Relaxed structures: Na3H2At

Biaxial strain was applied to Na3H2At in the (001) plane. Positive strain is tensile. Indices refer to the conventional cell of the ordered crystal (I4/mmm). The atoms and the rest of the lattice relaxed, so that the only stress is the imposed one.

Na3H2At (I4/mmm), relaxed in PBEsol (VASP):
{"group": "I4/mmm", "cell": {"a": 4.566, "c": 11.916}, "sites": [["At", "2b", 0, 0, 0.5], ["H", "4e", 0, 0, 0.192], ["Na", "2a", 0, 0, 0], ["Na", "4d", 0, 0.5, 0.25]]}

Na3H2At (I4/mmm), relaxed in MS-PBEl (VASP):
{"group": "I4/mmm", "cell": {"a": 4.645, "c": 12.378}, "sites": [["At", "2b", 0, 0, 0.5], ["H", "4e", 0, 0, 0.192], ["Na", "2a", 0, 0, 0], ["Na", "4d", 0, 0.5, 0.25]]}

Na3H2At (I4/mmm), relaxed in r2SCAN+rVV10 (VASP):
{"group": "I4/mmm", "cell": {"a": 4.552, "c": 11.932}, "sites": [["At", "2b", 0, 0, 0.5], ["H", "4e", 0, 0, 0.1919], ["Na", "2a", 0, 0, 0], ["Na", "4d", 0, 0.5, 0.25]]}

Na3H2At (I4/mmm), relaxed in rev-vdW-DF2 (CP2K):
{"group": "I4/mmm", "cell": {"a": 4.616, "c": 12.16}, "sites": [["At", "2b", 0, 0, 0.5], ["H", "4e", 0, 0, 0.1913], ["Na", "2a", 0, 0, 0], ["Na", "4d", 0, 0.5, 0.25]]}

Na3H2At (I4/mmm), -2% biaxial strain in the (001) plane, relaxed in r2SCAN (our DFT code):
{"group": "I4/mmm", "cell": {"a": 4.492, "c": 12.151}, "sites": [["At", "2b", 0, 0, 0.5], ["H", "4e", 0, 0, 0.1918], ["Na", "2a", 0, 0, 0], ["Na", "4d", 0, 0.5, 0.25]]}

Na3H2At (I4/mmm), -2% biaxial strain in the (001) plane, relaxed in PBEsol (VASP):
{"group": "I4/mmm", "cell": {"a": 4.475, "c": 12.014}, "sites": [["At", "2b", 0, 0, 0.5], ["H", "4e", 0, 0, 0.1917], ["Na", "2a", 0, 0, 0], ["Na", "4d", 0, 0.5, 0.25]]}

Na3H2At (I4/mmm), -2% biaxial strain in the (001) plane, relaxed in MS-PBEl (VASP):
{"group": "I4/mmm", "cell": {"a": 4.552, "c": 12.45}, "sites": [["At", "2b", 0, 0, 0.5], ["H", "4e", 0, 0, 0.1921], ["Na", "2a", 0, 0, 0], ["Na", "4d", 0, 0.5, 0.25]]}

Na3H2At (I4/mmm), -2% biaxial strain in the (001) plane, relaxed in r2SCAN+rVV10 (VASP):
{"group": "I4/mmm", "cell": {"a": 4.461, "c": 12.035}, "sites": [["At", "2b", 0, 0, 0.5], ["H", "4e", 0, 0, 0.1916], ["Na", "2a", 0, 0, 0], ["Na", "4d", 0, 0.5, 0.25]]}

Na3H2At (I4/mmm), -2% biaxial strain in the (001) plane, relaxed in rev-vdW-DF2 (CP2K):
{"group": "I4/mmm", "cell": {"a": 4.525, "c": 12.239}, "sites": [["At", "2b", 0, 0, 0.5], ["H", "4e", 0, 0, 0.1912], ["Na", "2a", 0, 0, 0], ["Na", "4d", 0, 0.5, 0.25]]}

Na3H2At (I4/mmm), -1% biaxial strain in the (001) plane, relaxed in r2SCAN (our DFT code):
{"group": "I4/mmm", "cell": {"a": 4.537, "c": 12.106}, "sites": [["At", "2b", 0, 0, 0.5], ["H", "4e", 0, 0, 0.1919], ["Na", "2a", 0, 0, 0], ["Na", "4d", 0, 0.5, 0.25]]}

Na3H2At (I4/mmm), -1% biaxial strain in the (001) plane, relaxed in PBEsol (VASP):
{"group": "I4/mmm", "cell": {"a": 4.52, "c": 11.964}, "sites": [["At", "2b", 0, 0, 0.5], ["H", "4e", 0, 0, 0.1919], ["Na", "2a", 0, 0, 0], ["Na", "4d", 0, 0.5, 0.25]]}

Na3H2At (I4/mmm), -1% biaxial strain in the (001) plane, relaxed in MS-PBEl (VASP):
{"group": "I4/mmm", "cell": {"a": 4.598, "c": 12.415}, "sites": [["At", "2b", 0, 0, 0.5], ["H", "4e", 0, 0, 0.192], ["Na", "2a", 0, 0, 0], ["Na", "4d", 0, 0.5, 0.25]]}

Na3H2At (I4/mmm), -1% biaxial strain in the (001) plane, relaxed in r2SCAN+rVV10 (VASP):
{"group": "I4/mmm", "cell": {"a": 4.507, "c": 11.979}, "sites": [["At", "2b", 0, 0, 0.5], ["H", "4e", 0, 0, 0.1917], ["Na", "2a", 0, 0, 0], ["Na", "4d", 0, 0.5, 0.25]]}

Na3H2At (I4/mmm), -1% biaxial strain in the (001) plane, relaxed in rev-vdW-DF2 (CP2K):
{"group": "I4/mmm", "cell": {"a": 4.571, "c": 12.195}, "sites": [["At", "2b", 0, 0, 0.5], ["H", "4e", 0, 0, 0.1913], ["Na", "2a", 0, 0, 0], ["Na", "4d", 0, 0.5, 0.25]]}

Na3H2At (I4/mmm), +1% biaxial strain in the (001) plane, relaxed in r2SCAN (our DFT code):
{"group": "I4/mmm", "cell": {"a": 4.629, "c": 12.021}, "sites": [["At", "2b", 0, 0, 0.5], ["H", "4e", 0, 0, 0.1918], ["Na", "2a", 0, 0, 0], ["Na", "4d", 0, 0.5, 0.25]]}

Na3H2At (I4/mmm), +1% biaxial strain in the (001) plane, relaxed in PBEsol (VASP):
{"group": "I4/mmm", "cell": {"a": 4.612, "c": 11.871}, "sites": [["At", "2b", 0, 0, 0.5], ["H", "4e", 0, 0, 0.1921], ["Na", "2a", 0, 0, 0], ["Na", "4d", 0, 0.5, 0.25]]}

Na3H2At (I4/mmm), +1% biaxial strain in the (001) plane, relaxed in MS-PBEl (VASP):
{"group": "I4/mmm", "cell": {"a": 4.691, "c": 12.332}, "sites": [["At", "2b", 0, 0, 0.5], ["H", "4e", 0, 0, 0.1918], ["Na", "2a", 0, 0, 0], ["Na", "4d", 0, 0.5, 0.25]]}

Na3H2At (I4/mmm), +1% biaxial strain in the (001) plane, relaxed in r2SCAN+rVV10 (VASP):
{"group": "I4/mmm", "cell": {"a": 4.598, "c": 11.881}, "sites": [["At", "2b", 0, 0, 0.5], ["H", "4e", 0, 0, 0.1918], ["Na", "2a", 0, 0, 0], ["Na", "4d", 0, 0.5, 0.25]]}

Na3H2At (I4/mmm), +1% biaxial strain in the (001) plane, relaxed in rev-vdW-DF2 (CP2K):
{"group": "I4/mmm", "cell": {"a": 4.663, "c": 12.112}, "sites": [["At", "2b", 0, 0, 0.5], ["H", "4e", 0, 0, 0.1912], ["Na", "2a", 0, 0, 0], ["Na", "4d", 0, 0.5, 0.25]]}

Na3H2At (I4/mmm), +2% biaxial strain in the (001) plane, relaxed in r2SCAN (our DFT code):
{"group": "I4/mmm", "cell": {"a": 4.675, "c": 11.981}, "sites": [["At", "2b", 0, 0, 0.5], ["H", "4e", 0, 0, 0.1917], ["Na", "2a", 0, 0, 0], ["Na", "4d", 0, 0.5, 0.25]]}

Na3H2At (I4/mmm), +2% biaxial strain in the (001) plane, relaxed in PBEsol (VASP):
{"group": "I4/mmm", "cell": {"a": 4.657, "c": 11.828}, "sites": [["At", "2b", 0, 0, 0.5], ["H", "4e", 0, 0, 0.1921], ["Na", "2a", 0, 0, 0], ["Na", "4d", 0, 0.5, 0.25]]}

Na3H2At (I4/mmm), +2% biaxial strain in the (001) plane, relaxed in MS-PBEl (VASP):
{"group": "I4/mmm", "cell": {"a": 4.738, "c": 12.285}, "sites": [["At", "2b", 0, 0, 0.5], ["H", "4e", 0, 0, 0.1917], ["Na", "2a", 0, 0, 0], ["Na", "4d", 0, 0.5, 0.25]]}

Na3H2At (I4/mmm), +2% biaxial strain in the (001) plane, relaxed in r2SCAN+rVV10 (VASP):
{"group": "I4/mmm", "cell": {"a": 4.643, "c": 11.835}, "sites": [["At", "2b", 0, 0, 0.5], ["H", "4e", 0, 0, 0.1918], ["Na", "2a", 0, 0, 0], ["Na", "4d", 0, 0.5, 0.25]]}

Na3H2At (I4/mmm), +2% biaxial strain in the (001) plane, relaxed in rev-vdW-DF2 (CP2K):
{"group": "I4/mmm", "cell": {"a": 4.709, "c": 12.071}, "sites": [["At", "2b", 0, 0, 0.5], ["H", "4e", 0, 0, 0.1911], ["Na", "2a", 0, 0, 0], ["Na", "4d", 0, 0.5, 0.25]]}

Na3H2At (I4/mmm), +2% biaxial strain in the (001) plane, other dimensions held, relaxed in r2SCAN (our DFT code):
{"group": "I4/mmm", "cell": {"a": 4.675, "c": 12.061}, "sites": [["At", "2b", 0, 0, 0.5], ["H", "4e", 0, 0, 0.1917], ["Na", "2a", 0, 0, 0], ["Na", "4d", 0, 0.5, 0.25]]}

Na3H2At (I4/mmm), +2% biaxial strain in the (001) plane, other dimensions held, relaxed in PBEsol (VASP):
{"group": "I4/mmm", "cell": {"a": 4.657, "c": 11.915}, "sites": [["At", "2b", 0, 0, 0.5], ["H", "4e", 0, 0, 0.192], ["Na", "2a", 0, 0, 0], ["Na", "4d", 0, 0.5, 0.25]]}

Na3H2At (I4/mmm), +2% biaxial strain in the (001) plane, other dimensions held, relaxed in MS-PBEl (VASP):
{"group": "I4/mmm", "cell": {"a": 4.738, "c": 12.378}, "sites": [["At", "2b", 0, 0, 0.5], ["H", "4e", 0, 0, 0.1917], ["Na", "2a", 0, 0, 0], ["Na", "4d", 0, 0.5, 0.25]]}

Na3H2At (I4/mmm), +2% biaxial strain in the (001) plane, other dimensions held, relaxed in r2SCAN+rVV10 (VASP):
{"group": "I4/mmm", "cell": {"a": 4.643, "c": 11.931}, "sites": [["At", "2b", 0, 0, 0.5], ["H", "4e", 0, 0, 0.1917], ["Na", "2a", 0, 0, 0], ["Na", "4d", 0, 0.5, 0.25]]}

Na3H2At (I4/mmm), +2% biaxial strain in the (001) plane, other dimensions held, relaxed in rev-vdW-DF2 (CP2K):
{"group": "I4/mmm", "cell": {"a": 4.709, "c": 12.15}, "sites": [["At", "2b", 0, 0, 0.5], ["H", "4e", 0, 0, 0.1911], ["Na", "2a", 0, 0, 0], ["Na", "4d", 0, 0.5, 0.25]]}
